Relaxed structures from a DFT study of Co substituting for Si at the coincidence interface of B20 CoSi(001) with Ta-terminated WC-type TaN(0001)

They can include metastable forms and reference structures, such as a clean host or a free molecule. Learned potentials proposed many of the starting structures, and made any amorphous part.

A periodic cell (Co81N63Si79Ta84, net moment 6.9 μB), relaxed in r2SCAN with the first 74 atoms held:
307
Lattice="8.7644 0 0 -4.3822 17.5288 0 -0.3116 -1.0505 22.454" pbc="T T T"
Co 3.882 3.992 0.503
Co -0.502 4.121 0.508
Co 3.947 8.681 0.545
Co -0.561 8.758 0.528
Si 7.466 1.862 0.631
Si 3.067 6.29 0.577
Si -1.336 6.476 0.585
Si 2.982 1.716 0.663
Si 3.086 10.933 0.671
Si -1.466 11.014 0.71
Co -0.606 13.179 0.732
Co -0.593 17.106 0.742
Co 4.016 17.264 0.721
Co 4.055 13.082 0.756
Si 3.081 15.164 0.82
Si 1.692 13.062 0.906
Si -1.637 15.138 0.925
Si 1.684 17.248 0.906
Si 1.688 8.6 0.998
Si 1.69 4.043 1.128
Si 6.053 4.155 1.085
Co 0.833 6.434 1.306
Co 5.19 6.435 1.349
Si 6.054 8.641 1.275
Co 0.816 10.894 1.315
Co 5.2 1.917 1.366
Co 0.803 1.946 1.489
Co 0.853 15.151 1.524
Si -2.711 17.23 1.525
Co 5.17 10.843 1.577
Si -2.705 12.961 1.594
Co -3.662 15.147 1.78
N -0.018 4.941 19.437
N -0.019 -0.039 19.543
N 2.909 -0.026 19.532
N 5.828 0.007 19.532
N 7.292 2.448 19.5
N 1.429 2.474 19.473
N 4.379 2.505 19.486
N 2.913 4.954 19.464
N 5.825 4.983 19.461
N -1.473 7.415 19.494
N 1.437 7.44 19.463
N 4.38 7.473 19.518
N 0.001 9.927 19.483
N 2.921 9.933 19.542
N -2.922 9.959 19.544
N -1.463 12.439 19.6
N 1.44 12.474 19.552
N 4.381 12.469 19.633
N -2.93 14.991 19.624
N 0.008 15.025 19.561
N 2.909 14.967 19.618
Ta -1.467 4.138 20.834
Ta 2.89 1.722 20.862
Ta 2.886 6.648 20.875
Ta -1.422 9.074 20.869
Ta 4.372 -0.806 21.004
Ta 7.263 -0.847 20.96
Ta 0.023 1.628 21.005
Ta 5.803 1.726 21.044
Ta 1.437 4.118 21.017
Ta 4.364 4.226 20.956
Ta 0.008 6.552 20.969
Ta 5.821 6.644 21.05
Ta 1.441 9.048 21.025
Ta 4.381 9.159 21.033
Ta 0.008 11.543 21.02
Ta 2.894 11.606 20.99
Ta -1.439 14.159 20.99
Ta 1.46 -0.855 21.132
Ta 1.414 14.095 21.057
Ta -2.907 11.592 21.153
Ta 4.412 14.145 21.185
Co -1.404 5.434 2.613
Co 2.98 5.41 2.644
Co 7.318 1.006 2.736
Si 3.877 3.246 2.734
Si -0.541 3.277 2.733
Si -0.502 7.729 2.694
Si 3.862 7.709 2.714
Co 2.946 9.841 2.709
Co -1.387 9.893 2.747
Co 3.018 1.012 2.825
Si -0.468 12.112 2.857
Si 3.827 12.086 2.905
Co 2.922 14.164 2.887
Si -0.491 16.397 2.942
Co -1.391 14.214 2.987
Si 3.794 16.451 2.958
Si 0.838 5.471 3.446
Si 5.241 5.486 3.463
Si 0.84 9.912 3.511
Si 0.825 1.09 3.633
Si 5.23 1.066 3.599
Co 1.73 3.218 3.605
Co 6.105 3.221 3.602
Co 1.711 7.632 3.587
Co 6.125 7.67 3.571
Si 5.23 9.89 3.625
Si 0.84 14.236 3.719
Co -2.653 12.02 3.784
Co 1.714 12.005 3.801
Si -3.553 14.24 3.822
Co -2.664 16.377 3.837
Co 1.713 16.351 3.806
Co 3.938 4.181 4.839
Si -1.331 6.322 4.849
Co -0.473 4.184 4.852
Si 3.053 6.314 4.854
Co 3.923 8.541 4.884
Co -0.434 8.576 4.872
Co 3.921 -0.218 5.043
Co 8.289 -0.202 5.04
Si 3.041 1.927 4.986
Si 7.399 1.931 4.978
Si -1.322 10.703 5.022
Si 3.05 10.672 5.034
Co -0.458 12.917 5.075
Co 3.897 12.914 5.073
Si 3.018 15.06 5.15
Si -1.343 15.071 5.163
Si 1.649 4.107 5.684
Co 0.77 6.389 5.734
Co 5.231 6.402 5.691
Si 1.692 8.515 5.745
Co 0.771 1.965 5.846
Co 5.19 1.97 5.846
Si 6.038 4.139 5.773
Si 6.079 8.517 5.759
Si 1.646 -0.262 5.916
Co 0.775 10.741 5.911
Co 5.187 10.75 5.922
Si 1.669 12.872 5.942
Si 1.655 17.245 5.903
Si -2.706 12.872 5.951
Co -3.608 15.12 6.022
Co 0.792 15.111 6.015
Co 2.906 5.437 6.944
Co -1.345 5.446 7.002
Co 7.371 1.038 7.136
Co 2.971 1.074 7.143
Si 3.913 3.363 7.066
Si 3.914 7.617 7.122
Co -1.37 9.788 7.135
Co 2.987 9.784 7.138
Si -0.51 3.307 7.172
Si -0.503 7.674 7.175
Si -0.511 12.046 7.339
Si 3.868 12.031 7.34
Co -1.419 14.19 7.296
Co 2.975 14.185 7.284
Si -0.531 16.447 7.298
Si 3.864 16.458 7.376
Co 5.228 5.483 7.844
Co 1.719 3.278 7.901
Si 0.809 5.476 7.89
Co 1.706 7.613 7.928
Si 5.245 1.139 8.012
Si 0.793 1.166 8.045
Co 6.191 3.182 8.033
Co 6.186 7.63 8.037
Si 0.847 9.822 8.036
Si 5.278 9.863 8.029
Si 0.846 14.252 8.149
Co -2.627 11.983 8.206
Co 1.726 11.97 8.155
Si -3.556 14.275 8.161
Co 1.758 16.414 8.198
Co -2.68 16.463 8.163
Co 3.909 4.157 9.129
Si 3.045 6.285 9.185
Co 3.937 8.55 9.224
Co 3.894 -0.108 9.344
Si 2.999 2.026 9.34
Co -0.524 4.243 9.35
Co -0.499 8.534 9.421
Co 8.234 -0.05 9.54
Co -0.504 12.978 9.5
Co 3.861 12.974 9.499
Si 3.03 10.622 9.627
Si -1.377 15.197 9.628
Si -1.39 6.352 9.835
Si -1.351 10.742 9.836
Si 1.908 4.258 9.948
Si 2.99 15.119 9.873
Si 7.361 2.131 9.953
Si 5.969 4.319 9.999
Co 5.033 2.165 10.15
Co 0.93 6.277 10.074
Co 4.996 6.38 10.12
Si 1.838 8.355 10.077
Si 5.974 -0.048 10.231
Si 1.724 0.053 10.192
Co 0.888 2.252 10.158
Si 5.984 8.442 10.175
Co 0.858 10.528 10.284
Co 5.184 10.676 10.29
Si 1.634 12.803 10.258
Si -2.753 12.997 10.263
Co 0.742 15.21 10.312
Co -3.542 15.278 10.332
Ta 4.333 4.138 12.126
Ta 2.883 6.61 12.141
Ta 2.895 1.584 12.169
Ta 7.303 4.051 12.231
Ta 4.317 9.134 12.233
Ta -1.451 9.243 12.236
Ta -0.027 1.515 12.284
Ta 5.844 1.582 12.344
Ta 1.386 4.133 12.314
Ta 5.871 6.643 12.302
Ta -0.054 6.651 12.272
Ta 2.926 11.63 12.257
Ta 0.003 11.746 12.319
Ta 4.355 14.075 12.34
Ta -1.454 14.168 12.252
Ta 2.929 16.566 12.29
Ta -0.015 16.672 12.296
Ta 1.451 9.217 12.391
Ta -2.939 11.658 12.447
Ta 1.483 14.17 12.425
Ta -2.969 16.59 12.453
N 1.438 2.415 13.709
N 4.355 2.447 13.684
N 5.821 4.942 13.679
N -0.046 4.985 13.736
N 2.899 4.968 13.671
N -1.477 7.512 13.739
N 1.439 7.469 13.72
N 4.369 7.468 13.706
N -0.016 -0.095 13.833
N 2.902 -0.058 13.777
N 5.826 -0.088 13.781
N 7.3 2.442 13.758
N -0.023 10.017 13.778
N 2.922 9.98 13.777
N 5.824 9.96 13.768
N -1.466 12.5 13.819
N 1.451 12.467 13.814
N -2.933 14.927 13.819
N -0.016 14.987 13.791
N 2.932 14.953 13.845
N 4.381 12.456 13.853
Ta 1.44 4.122 15.147
Ta 4.362 4.123 15.113
Ta 7.283 4.122 15.147
Ta 2.906 6.632 15.126
Ta -0.016 1.612 15.191
Ta 2.905 1.619 15.151
Ta 5.825 1.614 15.187
Ta -0.019 6.641 15.159
Ta 5.824 6.632 15.156
Ta -1.475 9.143 15.183
Ta 1.448 9.137 15.204
Ta 4.37 9.132 15.185
Ta -0.011 11.648 15.232
Ta 2.913 11.639 15.232
Ta -1.468 14.142 15.24
Ta -0.014 16.644 15.215
Ta 2.909 16.636 15.232
Ta -2.929 11.639 15.264
Ta 1.452 14.139 15.262
Ta 4.375 14.131 15.27
Ta -2.931 16.632 15.256
N 1.445 2.457 16.608
N 4.365 2.463 16.599
N 7.287 2.45 16.617
N -0.014 4.958 16.592
N 2.906 4.959 16.577
N 5.82 4.961 16.585
N -1.479 7.46 16.61
N 1.448 7.46 16.605
N 4.368 7.464 16.607
N -0.01 9.969 16.646
N -0.013 -0.055 16.674
N 2.909 -0.048 16.656
N 5.829 -0.048 16.659
N 2.916 9.967 16.655
N 5.828 9.964 16.66
N -1.471 12.475 16.699
N 1.455 12.47 16.689
N 4.374 12.471 16.713
N -2.932 14.968 16.713
N -0.012 14.979 16.689
N 2.917 14.97 16.707
Ta 2.907 1.63 18.049
Ta -1.48 4.126 18.024
Ta 1.446 4.129 18.045
Ta 4.367 4.136 18.033
Ta -0.014 6.621 18.045
Ta 2.91 6.626 18.032
Ta -0.017 1.621 18.079
Ta 5.827 1.633 18.081
Ta 5.825 6.631 18.062
Ta -1.473 9.123 18.066
Ta 1.455 9.127 18.085
Ta 4.375 9.132 18.099
Ta -0.007 11.633 18.12
Ta 2.916 11.633 18.131
Ta -1.467 14.143 18.15
Ta 1.452 14.145 18.147
Ta -2.934 16.649 18.148
Ta 2.909 16.649 18.121
Ta -0.011 16.662 18.113
Ta -2.93 11.637 18.164
Ta 4.375 14.14 18.189

A slab (Co81N63Si79Ta84, net moment 3.9 μB), relaxed in r2SCAN with the first 74 atoms held:
307
Lattice="8.7644 0 0 -4.3822 17.5288 0 0 0 33.45" pbc="T T F"
N 7.292 2.448 13.733
N 1.429 2.474 13.706
N 4.379 2.505 13.719
N -0.018 4.941 13.67
N 2.913 4.954 13.697
N 5.825 4.983 13.695
N -1.473 7.415 13.727
N 1.437 7.44 13.696
N 0.001 9.927 13.716
N 5.828 0.007 13.765
N 4.38 7.473 13.751
N 2.921 9.933 13.775
N 5.842 9.959 13.778
N -1.463 12.439 13.833
N 1.44 12.474 13.785
N 0.008 15.025 13.794
N -1.473 17.503 13.765
N 4.363 17.49 13.776
N 4.381 12.469 13.867
N -2.93 14.991 13.857
N 2.909 14.967 13.851
Ta 2.89 1.722 15.095
Ta 7.297 4.138 15.067
Ta 2.886 6.648 15.109
Ta -1.422 9.074 15.103
Ta 0.023 1.628 15.238
Ta 1.437 4.118 15.25
Ta 4.364 4.226 15.189
Ta 0.008 6.552 15.202
Ta 2.894 11.606 15.223
Ta -1.439 14.159 15.224
Ta -0.01 16.723 15.237
Ta 2.881 16.682 15.194
Ta 5.803 1.726 15.277
Ta 5.821 6.644 15.283
Ta 1.441 9.048 15.258
Ta 4.381 9.159 15.267
Ta 0.008 11.543 15.253
Ta 1.414 14.095 15.29
Ta 5.857 11.592 15.386
Ta 4.412 14.145 15.418
Ta -2.922 16.674 15.365
Co 3.571 2.941 17.19
Co 7.95 3.071 17.195
Co 3.635 7.631 17.232
Co -0.873 7.708 17.216
Si 7.155 0.812 17.318
Si 2.756 5.24 17.264
Si 7.116 5.425 17.272
Si 2.671 0.666 17.35
Si 2.774 9.882 17.358
Si -1.777 9.964 17.398
Co 3.743 12.031 17.443
Co -0.918 12.128 17.419
Co -0.904 16.055 17.429
Co 3.705 16.214 17.409
Si 2.769 14.113 17.507
Si 1.381 12.011 17.594
Si -1.949 14.087 17.613
Si 1.373 16.198 17.593
Si 1.377 7.549 17.685
Si 1.378 2.992 17.815
Si 5.741 3.105 17.772
Co 0.522 5.383 17.993
Co 4.878 5.384 18.036
Si 5.742 7.591 17.963
Co 0.504 9.844 18.002
Co 4.888 0.867 18.053
Co 0.491 0.895 18.177
Co 0.541 14.1 18.211
Si -3.023 16.18 18.212
Co 4.858 9.792 18.264
Si 5.747 11.91 18.281
Co 4.791 14.097 18.467
Ta -0.01 1.605 6.521
Ta 2.911 1.606 6.52
Ta 5.832 1.606 6.52
Ta 1.45 4.12 6.5
Ta 4.372 4.12 6.501
Ta 7.293 4.12 6.5
Ta -0.01 6.638 6.503
Ta 2.912 6.638 6.504
Ta 5.832 6.638 6.506
Ta -1.471 9.15 6.527
Ta 1.452 9.15 6.526
Ta 4.373 9.15 6.531
Ta -0.01 16.633 6.549
Ta -0.009 11.65 6.553
Ta 2.914 11.65 6.557
Ta 5.833 11.65 6.559
Ta -1.471 14.141 6.567
Ta 1.452 14.141 6.565
Ta 4.373 14.141 6.571
Ta -2.932 16.632 6.553
Ta 2.912 16.632 6.551
N 1.449 2.449 7.983
N 4.372 2.449 7.983
N 7.293 2.448 7.983
N -0.011 4.961 7.968
N 2.911 4.962 7.969
N 5.832 4.962 7.97
N -1.471 7.473 7.981
N 1.451 7.473 7.98
N 4.373 7.474 7.984
N -0.009 9.979 8.008
N 2.914 9.98 8.012
N 5.833 9.98 8.014
N -1.471 12.477 8.038
N 1.453 12.477 8.035
N 4.374 12.478 8.042
N -2.932 14.971 8.042
N -0.01 14.971 8.037
N 2.914 14.971 8.04
N -1.472 17.47 8.013
N 1.451 17.47 8.013
N 4.372 17.469 8.015
Ta -0.011 1.618 9.41
Ta 2.91 1.619 9.406
Ta 5.832 1.619 9.409
Ta 1.45 4.126 9.386
Ta 4.371 4.127 9.386
Ta 7.293 4.126 9.384
Ta -0.01 6.635 9.389
Ta 2.912 6.636 9.391
Ta 5.832 6.636 9.394
Ta -1.47 9.142 9.415
Ta 1.452 9.142 9.415
Ta 4.373 9.143 9.423
Ta -0.009 11.644 9.446
Ta -2.932 16.642 9.449
Ta -0.01 16.644 9.44
Ta 2.912 16.643 9.445
Ta 2.914 11.645 9.453
Ta 5.834 11.645 9.458
Ta -1.471 14.144 9.464
Ta 1.452 14.144 9.46
Ta 4.374 14.143 9.473
N 7.291 2.449 10.849
N 1.445 2.458 10.848
N 4.374 2.459 10.848
N -0.008 4.959 10.83
N 2.909 4.96 10.833
N 5.829 4.967 10.833
N -1.474 7.462 10.847
N 1.449 7.468 10.844
N 4.375 7.471 10.854
N -0.005 9.97 10.874
N 2.915 9.971 10.885
N 5.831 9.977 10.888
N -1.473 12.474 10.918
N 1.454 12.477 10.909
N 4.378 12.478 10.93
N -2.933 14.976 10.931
N -0.009 14.978 10.913
N 2.916 14.972 10.923
N -1.475 17.475 10.885
N 1.45 17.483 10.885
N 4.374 17.475 10.892
Ta -0.015 1.62 12.31
Ta 2.909 1.627 12.287
Ta 5.83 1.63 12.315
Ta 1.448 4.129 12.283
Ta 4.371 4.137 12.278
Ta 7.288 4.126 12.259
Ta -0.012 6.624 12.279
Ta 2.912 6.63 12.274
Ta 5.829 6.634 12.3
Ta -1.472 9.127 12.297
Ta 1.456 9.131 12.315
Ta 4.377 9.137 12.333
Ta -0.007 11.636 12.345
Ta 2.91 16.648 12.345
Ta -0.01 16.66 12.341
Ta 2.917 11.637 12.357
Ta 5.835 11.64 12.387
Ta -1.467 14.144 12.376
Ta 1.453 14.145 12.37
Ta 4.375 14.142 12.411
Ta -2.934 16.648 12.371
Co 2.655 4.356 19.345
Co 7.029 4.38 19.319
Si 3.553 2.196 19.437
Si 7.91 2.225 19.431
Si 3.536 6.641 19.413
Si -0.825 6.658 19.397
Co -1.702 8.826 19.433
Co 2.612 8.78 19.384
Co 2.617 17.485 19.427
Si -0.8 11.05 19.537
Co -1.683 17.501 19.517
Si 3.518 11.03 19.581
Co 2.608 13.117 19.562
Si -0.813 15.351 19.629
Si 3.484 15.404 19.645
Co -1.709 13.166 19.662
Si 0.517 4.418 20.17
Si 4.903 4.427 20.189
Si 0.513 8.827 20.218
Si 0.511 0.043 20.335
Si 4.906 0.02 20.293
Co 1.41 2.174 20.322
Co 5.783 2.163 20.292
Co 1.4 6.554 20.29
Co 5.795 6.572 20.28
Si 4.91 8.813 20.308
Co 1.403 10.93 20.435
Si 0.52 13.181 20.376
Co 5.797 10.949 20.457
Si 4.898 13.185 20.498
Co -2.977 15.338 20.512
Co 1.387 15.299 20.493
Co 3.606 3.116 21.574
Co 7.965 3.12 21.557
Si 2.717 5.241 21.612
Si 7.096 5.247 21.606
Co -0.772 7.481 21.574
Co 3.59 7.478 21.584
Si 2.714 0.878 21.7
Si 7.077 0.88 21.686
Si -1.644 9.619 21.704
Si 2.712 9.6 21.711
Co -0.761 11.865 21.73
Co 3.554 11.856 21.731
Co -0.771 16.266 21.744
Co 3.565 16.284 21.719
Si -1.661 14.025 21.823
Si 2.702 14.01 21.815
Si 1.339 3.066 22.441
Si 5.728 3.065 22.445
Co 0.471 5.298 22.483
Co 4.855 5.295 22.492
Si 1.355 7.427 22.459
Si 5.734 7.419 22.459
Co 0.459 0.932 22.558
Co 4.854 0.926 22.564
Co 0.477 9.653 22.574
Co 4.852 9.657 22.584
Si 1.345 11.801 22.598
Si 5.722 11.798 22.589
Si -3.064 16.221 22.589
Si 1.335 16.214 22.592
Co 4.837 14.043 22.67
Co 0.468 14.06 22.696
Co 2.656 4.369 23.768
Co 7.043 4.374 23.77
Co -1.722 8.714 23.814
Co 2.66 8.724 23.839
Co 2.659 0.012 23.855
Co 7.031 0.012 23.87
Si 3.547 2.251 23.877
Si 7.925 2.251 23.875
Si -0.825 6.593 23.866
Si 3.554 6.598 23.868
Co -1.711 13.087 23.894
Co 2.631 13.132 23.946
Si -0.821 10.949 23.955
Si 3.547 10.968 23.969
Si -0.865 15.356 24.047
Si 3.537 15.394 23.977
Si 0.514 0.075 24.736
Si 4.908 0.087 24.743
Co 1.415 2.216 24.698
Co 5.799 2.226 24.702
Si 0.534 4.432 24.669
Si 4.919 4.436 24.669
Co 1.419 6.564 24.691
Co 5.802 6.569 24.694
Si 0.543 8.782 24.722
Si 4.924 8.787 24.724
Co 1.412 10.938 24.796
Co 5.811 10.919 24.771
Si 0.494 13.192 24.844
Si 4.96 13.202 24.826
Co 1.42 15.346 24.818
Co -3.024 15.405 24.77
Co 3.556 3.161 25.968
Co 7.941 3.152 25.971
Co -0.82 7.484 25.981
Co 3.563 7.488 25.986
Co -0.812 11.808 26.087
Co 3.569 11.871 26.061
Co 3.546 16.314 26.069
Co -0.791 16.357 26.068
Si 2.681 5.28 26.249
Si 7.064 5.277 26.245
Co -1.68 14.017 26.226
Si 7.066 0.941 26.279
Si 2.681 0.952 26.291
Si -1.699 9.597 26.314
Si 2.692 9.622 26.302
Si 2.699 14.034 26.332
Co 0.494 5.325 26.815
Co 4.878 5.336 26.814
Co 0.496 0.98 26.853
Co 4.88 1.019 26.854
Si 1.319 3.142 26.862
Si 5.703 3.16 26.865
Si 1.328 7.469 26.878
Si 5.704 7.482 26.882
Co 0.503 9.662 26.874
Co 4.884 9.686 26.87
Si 5.71 11.879 26.948
Co 4.845 14.122 26.933
Si -3.035 16.292 26.905
Si 1.354 11.844 26.968
Co 0.534 14.145 26.961
Si 1.34 16.361 26.961

A slab (Co81N63Si79Ta84, net moment 6.3 μB), relaxed in r2SCAN with the first 74 atoms held:
307
Lattice="8.7644 0 0 -4.3822 17.5288 0 0 0 33.45" pbc="T T F"
N 7.292 2.448 13.733
N 1.429 2.474 13.706
N 4.379 2.505 13.719
N -0.018 4.941 13.67
N 2.913 4.954 13.697
N 5.825 4.983 13.695
N -1.473 7.415 13.727
N 1.437 7.44 13.696
N 0.001 9.927 13.716
N 5.828 0.007 13.765
N 4.38 7.473 13.751
N 2.921 9.933 13.775
N 5.842 9.959 13.778
N -1.463 12.439 13.833
N 1.44 12.474 13.785
N 0.008 15.025 13.794
N -1.473 17.503 13.765
N 4.363 17.49 13.776
N 4.381 12.469 13.867
N -2.93 14.991 13.857
N 2.909 14.967 13.851
Ta 2.89 1.722 15.095
Ta 7.297 4.138 15.067
Ta 2.886 6.648 15.109
Ta -1.422 9.074 15.103
Ta 0.023 1.628 15.238
Ta 1.437 4.118 15.25
Ta 4.364 4.226 15.189
Ta 0.008 6.552 15.202
Ta 2.894 11.606 15.223
Ta -1.439 14.159 15.224
Ta -0.01 16.723 15.237
Ta 2.881 16.682 15.194
Ta 5.803 1.726 15.277
Ta 5.821 6.644 15.283
Ta 1.441 9.048 15.258
Ta 4.381 9.159 15.267
Ta 0.008 11.543 15.253
Ta 1.414 14.095 15.29
Ta 5.857 11.592 15.386
Ta 4.412 14.145 15.418
Ta -2.922 16.674 15.365
Co 3.571 2.941 17.19
Co 7.95 3.071 17.195
Co 3.635 7.631 17.232
Co -0.873 7.708 17.216
Si 7.155 0.812 17.318
Si 2.756 5.24 17.264
Si 7.116 5.425 17.272
Si 2.671 0.666 17.35
Si 2.774 9.882 17.358
Si -1.777 9.964 17.398
Co 3.743 12.031 17.443
Co -0.918 12.128 17.419
Co -0.904 16.055 17.429
Co 3.705 16.214 17.409
Si 2.769 14.113 17.507
Si 1.381 12.011 17.594
Si -1.949 14.087 17.613
Si 1.373 16.198 17.593
Si 1.377 7.549 17.685
Si 1.378 2.992 17.815
Si 5.741 3.105 17.772
Co 0.522 5.383 17.993
Co 4.878 5.384 18.036
Si 5.742 7.591 17.963
Co 0.504 9.844 18.002
Co 4.888 0.867 18.053
Co 0.491 0.895 18.177
Co 0.541 14.1 18.211
Si -3.023 16.18 18.212
Co 4.858 9.792 18.264
Si 5.747 11.91 18.281
Co 4.791 14.097 18.467
Ta -0.011 1.605 6.521
Ta 2.911 1.606 6.519
Ta 5.832 1.606 6.52
Ta 1.45 4.12 6.5
Ta 4.372 4.12 6.501
Ta 7.293 4.12 6.5
Ta -0.01 6.638 6.503
Ta 2.912 6.639 6.505
Ta 5.832 6.639 6.506
Ta 1.452 9.15 6.526
Ta -1.471 9.15 6.527
Ta 4.373 9.15 6.531
Ta -0.01 16.633 6.549
Ta 5.833 11.65 6.559
Ta -0.009 11.65 6.553
Ta 2.914 11.65 6.557
Ta -1.471 14.141 6.567
Ta 1.452 14.141 6.565
Ta 4.373 14.141 6.571
Ta -2.932 16.632 6.553
Ta 2.912 16.632 6.551
N 1.449 2.449 7.983
N 4.372 2.449 7.983
N 7.293 2.448 7.983
N -0.011 4.961 7.968
N 2.911 4.962 7.969
N 5.832 4.962 7.97
N -1.471 7.473 7.981
N 1.451 7.473 7.98
N 4.373 7.474 7.984
N -0.009 9.979 8.008
N 2.914 9.98 8.012
N 5.833 9.98 8.014
N -1.471 12.477 8.037
N 1.453 12.477 8.035
N 4.374 12.478 8.041
N -2.932 14.971 8.042
N -0.01 14.971 8.037
N 2.914 14.971 8.04
N -1.472 17.47 8.013
N 1.451 17.47 8.013
N 4.372 17.469 8.015
Ta -0.011 1.618 9.41
Ta 2.91 1.619 9.406
Ta 5.832 1.619 9.409
Ta 1.45 4.126 9.386
Ta 4.371 4.127 9.386
Ta 7.293 4.126 9.384
Ta -0.01 6.635 9.389
Ta 2.912 6.636 9.391
Ta 5.832 6.636 9.394
Ta -1.47 9.142 9.415
Ta 1.452 9.142 9.416
Ta 4.373 9.143 9.423
Ta -0.009 11.644 9.446
Ta -2.932 16.642 9.449
Ta -0.01 16.644 9.441
Ta 2.912 16.643 9.445
Ta 2.914 11.645 9.453
Ta 5.834 11.645 9.458
Ta -1.471 14.144 9.464
Ta 1.452 14.144 9.46
Ta 4.374 14.143 9.473
N 7.291 2.449 10.849
N 1.445 2.458 10.848
N 4.374 2.459 10.848
N -0.008 4.959 10.83
N 2.909 4.96 10.833
N 5.829 4.967 10.833
N -1.474 7.462 10.847
N 1.449 7.468 10.844
N 4.375 7.471 10.854
N -0.005 9.97 10.874
N 2.915 9.971 10.885
N 5.831 9.977 10.888
N -1.473 12.474 10.918
N 1.454 12.477 10.909
N 4.378 12.478 10.93
N -2.933 14.976 10.931
N -0.009 14.978 10.913
N 2.916 14.972 10.923
N -1.475 17.476 10.885
N 1.45 17.483 10.885
N 4.374 17.475 10.892
Ta -0.015 1.62 12.31
Ta 2.909 1.627 12.287
Ta 5.83 1.631 12.315
Ta 1.448 4.129 12.283
Ta 4.371 4.137 12.278
Ta 7.288 4.126 12.259
Ta -0.012 6.624 12.279
Ta 2.912 6.63 12.274
Ta 5.829 6.634 12.3
Ta -1.472 9.128 12.297
Ta 1.456 9.131 12.315
Ta 4.377 9.137 12.333
Ta -0.007 11.636 12.345
Ta 2.91 16.648 12.345
Ta -0.01 16.66 12.341
Ta 2.917 11.637 12.357
Ta 5.835 11.64 12.387
Ta -1.467 14.144 12.375
Ta 1.453 14.145 12.37
Ta 4.375 14.142 12.411
Ta -2.934 16.648 12.371
Co 2.653 4.357 19.349
Co 7.025 4.378 19.322
Si 3.553 2.199 19.441
Si 7.911 2.226 19.433
Si 3.532 6.637 19.418
Si -0.83 6.655 19.399
Co -1.708 8.825 19.434
Co 2.608 8.774 19.386
Co 2.623 17.489 19.43
Si -0.798 11.049 19.535
Co -1.684 17.505 19.517
Si 3.514 11.029 19.579
Co 2.608 13.117 19.559
Si -0.812 15.352 19.623
Si 3.491 15.407 19.642
Co -1.704 13.161 19.662
Si 0.512 4.415 20.168
Si 4.9 4.426 20.192
Si 0.508 8.825 20.216
Si 0.515 0.043 20.338
Si 4.909 0.025 20.29
Co 1.412 2.178 20.332
Co 5.788 2.164 20.303
Co 1.392 6.543 20.312
Co 5.787 6.57 20.287
Si 4.904 8.81 20.31
Co 1.398 10.923 20.434
Si 0.522 13.18 20.378
Co 5.796 10.947 20.45
Si 4.899 13.184 20.493
Co -2.971 15.336 20.509
Co 1.393 15.305 20.48
Co 3.607 3.124 21.59
Co 7.969 3.131 21.566
Si 2.713 5.236 21.631
Si 7.09 5.255 21.604
Co -0.767 7.48 21.579
Co 3.578 7.473 21.59
Si 2.717 0.879 21.706
Si 7.084 0.874 21.69
Si -1.645 9.622 21.702
Si 2.71 9.599 21.712
Co -0.769 11.856 21.729
Co 3.563 11.851 21.726
Co -0.766 16.271 21.732
Co 3.573 16.278 21.719
Si -1.655 14.019 21.821
Si 2.708 14.007 21.798
Si 1.337 3.059 22.465
Si 5.723 3.052 22.46
Co 0.45 5.304 22.503
Co 4.841 5.289 22.526
Si 1.346 7.435 22.477
Si 5.725 7.428 22.454
Co 0.468 0.919 22.566
Co 4.858 0.92 22.574
Co 0.468 9.662 22.578
Co 4.853 9.665 22.579
Si 1.346 11.803 22.583
Si 5.734 11.806 22.588
Si -3.05 16.213 22.583
Si 1.344 16.209 22.579
Co 0.483 14.058 22.665
Co 4.846 14.051 22.663
Co 7.05 4.36 23.743
Co 2.644 4.36 23.797
Co -1.73 8.722 23.807
Co 2.649 8.738 23.847
Si 3.551 2.243 23.895
Si 7.933 2.231 23.88
Si -0.84 6.579 23.926
Si 3.531 6.607 23.873
Co -1.721 13.124 23.924
Co 2.648 13.124 23.92
Co -1.721 17.525 23.866
Co 2.655 17.525 23.867
Si -0.829 10.971 23.964
Si 3.545 10.967 23.966
Si -0.838 15.377 23.981
Si 3.545 15.379 23.979
Si 0.524 0.054 24.747
Co 1.413 2.202 24.72
Co 5.813 2.191 24.708
Si 0.495 4.445 24.717
Si 4.96 4.424 24.712
Co 1.415 6.568 24.716
Co 5.758 6.591 24.66
Si 0.537 8.801 24.73
Si 4.911 8.809 24.722
Si 4.913 0.063 24.753
Co 5.805 10.938 24.768
Co 1.411 10.955 24.79
Si 0.533 13.188 24.802
Si 4.915 13.179 24.794
Co 1.418 15.343 24.796
Co -2.971 15.353 24.794
Co 3.566 3.14 25.987
Co 7.949 3.094 26
Co -0.81 7.537 25.996
Co 3.568 7.501 25.999
Co -0.825 11.881 26.068
Co 3.559 11.878 26.064
Co -0.824 16.296 26.057
Co 3.551 16.285 26.063
Co 7.003 5.246 26.188
Si 2.68 5.277 26.242
Si 2.678 0.916 26.299
Si 7.055 0.89 26.312
Si 2.692 9.635 26.3
Si -1.695 9.655 26.325
Si -1.692 14.043 26.325
Si 2.686 14.036 26.339
Co 0.528 5.328 26.842
Si 5.741 7.482 26.85
Co 0.493 0.957 26.861
Co 4.874 0.979 26.862
Si 1.34 3.116 26.886
Si 5.726 3.132 26.879
Co 4.839 5.337 26.866
Si 1.336 7.502 26.903
Co 0.504 9.709 26.876
Co 4.885 9.68 26.879
Si 1.328 11.895 26.948
Si 5.697 11.864 26.947
Co 0.496 14.108 26.917
Co 4.884 14.099 26.913
Si -3.062 16.285 26.935
Si 1.312 16.293 26.948
